Relaxed surfaces of Ta3C2H (R3m)

Miller indices refer to the conventional cell with roughly a = 3.1 Å, c = 23.1 Å. A slab's termination, or an adsorbate's site, needn't be the most stable one. Unless it was free, the lattice is the bulk crystal's, which may come from another functional.

A (01-15) slab (20 C, 10 H and 30 Ta atoms), relaxed in r2SCAN with the first 24 atoms held:
60
Lattice="6.2563 0 0 1.5641 8.9689 0 0 0 26.6037" pbc="T T F"
H 3.128 0.138 12.131
H 6.256 0.138 12.131
Ta 3.128 7.979 12.52
Ta 6.256 7.979 12.52
C 1.564 6.451 12.675
C 4.692 6.451 12.675
Ta 3.128 4.858 12.792
Ta 6.256 4.858 12.792
C 1.564 3.28 12.917
C 4.692 3.28 12.917
Ta 3.128 1.773 13.084
Ta 6.256 1.773 13.084
H 3.128 7.743 14.472
H 6.256 7.743 14.472
Ta 1.564 6.616 14.861
Ta 4.692 6.616 14.861
C 3.128 5.088 15.016
C 6.256 5.088 15.016
Ta 1.564 3.495 15.133
Ta 4.692 3.495 15.133
C 3.128 1.916 15.258
C 6.256 1.916 15.258
Ta 1.564 0.409 15.425
Ta 4.692 0.409 15.425
H 6.255 2.958 7.343
C 3.125 0.344 7.924
C 6.253 0.355 7.945
Ta 1.577 1.821 8.031
Ta 4.67 1.82 8.029
C 1.561 6.081 8.154
C 4.692 6.078 8.156
Ta 3.13 7.726 8.262
Ta 6.25 7.728 8.261
Ta 3.128 4.617 8.412
Ta 6.258 4.62 8.409
H 1.56 1.521 9.844
H 4.688 1.524 9.842
Ta 3.123 0.406 10.246
Ta 6.25 0.404 10.252
C 3.127 7.845 10.341
C 6.254 7.846 10.342
C 3.13 4.672 10.547
C 6.257 4.676 10.546
Ta 1.564 6.246 10.488
Ta 4.692 6.246 10.486
Ta 1.569 3.171 10.723
Ta 4.698 3.171 10.726
Ta 3.121 5.191 17.157
Ta 6.266 5.195 17.157
Ta 3.132 2.078 17.349
Ta 6.25 2.082 17.353
C 1.564 3.668 17.39
C 4.691 3.732 17.436
Ta 4.692 8.019 17.506
Ta 1.559 7.996 17.559
C 1.546 0.508 17.662
C 4.708 0.51 17.688
H 1.564 6.041 18.099
H 3.307 6.854 18.215
H 6.074 6.85 18.215

A (01-15) slab (10 C, 5 H and 15 Ta atoms), relaxed in r2SCAN with the first 8 atoms held:
30
Lattice="3.1282 0 0 1.5641 8.9689 0 0 0 25.216" pbc="T T F"
Ta 1.564 3.137 10.744
H 3.128 0.138 12.131
Ta 3.128 7.979 12.52
C 1.564 6.451 12.675
Ta 3.128 4.858 12.792
C 1.564 3.28 12.917
Ta 3.128 1.773 13.084
H 3.128 7.743 14.472
H 3.124 2.932 7.316
C 3.122 0.302 7.923
Ta 1.555 1.771 8.004
C 1.559 6.055 8.177
Ta 3.124 7.701 8.268
Ta 3.127 4.584 8.425
H 1.558 1.507 9.824
Ta 3.12 0.399 10.24
C 3.125 7.83 10.342
C 3.126 4.65 10.549
Ta 1.562 6.226 10.489
Ta 1.56 6.586 14.911
Ta 1.564 3.497 15.114
C 3.127 5.08 15.074
C 3.13 1.912 15.245
Ta 1.569 0.392 15.333
Ta 3.126 5.165 17.213
Ta 3.13 2.032 17.325
C 1.564 3.644 17.414
Ta 1.568 7.928 17.477
C 1.567 0.424 17.602
H 1.567 6.106 18.228

A (0001) slab (4 C, 2 H and 6 Ta atoms), relaxed in r2SCAN with the first 5 atoms held:
12
Lattice="3.1282 0 0 -1.5641 2.7091 0 0 0 28.506" pbc="T T F"
C 0 0 11.286
Ta 1.564 0.903 12.528
H 0 1.806 13.307
Ta 0 1.806 15.199
C 0 0 16.418
Ta 0 0 7.485
C 1.564 0.903 8.655
Ta 0 1.806 9.954
Ta 1.564 0.903 17.719
C 0 1.806 19.037
Ta 0 0 20.272
H 1.564 0.903 21.225

A (0 2 -2 13) slab (20 C, 10 H and 30 Ta atoms), relaxed in r2SCAN with the first 24 atoms held:
60
Lattice="3.1282 0 0 1.5641 19.443 0 0 0 24.8679" pbc="T T F"
H 3.128 9.911 10.689
Ta 1.564 2.517 10.752
C 3.128 4.033 10.768
Ta 1.564 5.615 10.833
C 3.128 7.21 10.909
Ta 1.564 8.746 10.939
Ta 3.128 11.42 11.832
C 1.564 12.937 11.848
H 1.564 18.815 11.769
Ta 3.128 14.518 11.913
C 1.564 16.114 11.989
Ta 3.128 17.649 12.019
H 1.564 8.276 12.849
Ta 3.128 0.881 12.912
C 1.564 2.397 12.928
Ta 3.128 3.979 12.993
C 1.564 5.575 13.069
Ta 3.128 7.11 13.099
H 3.128 17.179 13.929
Ta 1.564 9.785 13.992
C 3.128 11.301 14.007
Ta 1.564 12.883 14.073
C 3.128 14.478 14.148
Ta 1.564 16.014 14.179
H 3.129 2.747 7.293
C 1.565 16.333 7.451
C 3.129 0.085 7.61
Ta 3.128 14.922 7.642
Ta 3.129 17.944 7.776
Ta 1.565 1.524 7.851
H 1.563 11.536 8.359
C 1.564 5.694 8.531
Ta 3.128 4.209 8.628
C 1.563 8.904 8.64
Ta 3.128 7.307 8.818
Ta 3.127 10.355 8.891
H 1.565 1.032 9.62
Ta 1.564 13.022 9.626
C 3.129 14.593 9.699
Ta 1.565 16.197 9.806
C 3.129 17.804 9.857
Ta 1.565 19.33 9.934
Ta 3.126 18.672 14.972
C 3.127 0.725 15.054
Ta 1.563 2.311 15.119
H 3.128 6.575 15.057
C 3.127 3.902 15.225
Ta 1.564 5.439 15.328
Ta 3.129 8.247 15.95
Ta 3.129 11.245 16.107
C 1.564 9.642 16.284
Ta 3.128 14.34 16.304
C 1.564 12.83 16.361
Ta 1.564 16.987 16.931
Ta 3.127 0.579 17.147
C 3.127 18.4 17.234
Ta 3.127 3.564 17.293
H 1.563 4.89 17.39
C 1.563 2.131 17.498
H 1.564 15.116 17.45

A (01-18) slab (12 C, 6 H and 18 Ta atoms), relaxed in r2SCAN with the first 12 atoms held:
36
Lattice="3.1282 0 0 0 10.5945 0 0 0 25.6286" pbc="T T F"
Ta 0 0.116 11.413
C 1.564 1.622 11.583
Ta 0 3.189 11.809
C 1.564 4.769 12.047
H 1.564 7.478 12.104
Ta 0 6.293 12.234
Ta 1.564 8.863 13.395
C 0 10.37 13.565
Ta 1.564 1.342 13.791
C 0 2.922 14.029
H 0 5.631 14.086
Ta 1.564 4.446 14.215
C 1.564 5.446 7.545
Ta 0 4.027 7.605
H 1.564 0.64 7.961
Ta 0 7.003 8.036
C 1.564 8.596 8.021
Ta 0 10.003 8.396
Ta 1.564 1.942 9.4
C 0 3.498 9.613
Ta 1.564 5.08 9.887
C 0 6.67 10.101
H 0 9.352 10.121
Ta 1.564 8.182 10.317
Ta 0 7.025 15.305
C 1.564 8.521 15.518
Ta 0 10.092 15.733
C 1.564 1.059 16.001
H 1.564 3.712 16.093
Ta 0 2.587 16.243
Ta 1.564 5.286 17.121
C 0 6.621 17.591
Ta 1.564 8.221 17.602
Ta 1.564 0.554 18.025
C 0 9.722 18.102
H 0 1.871 18.247
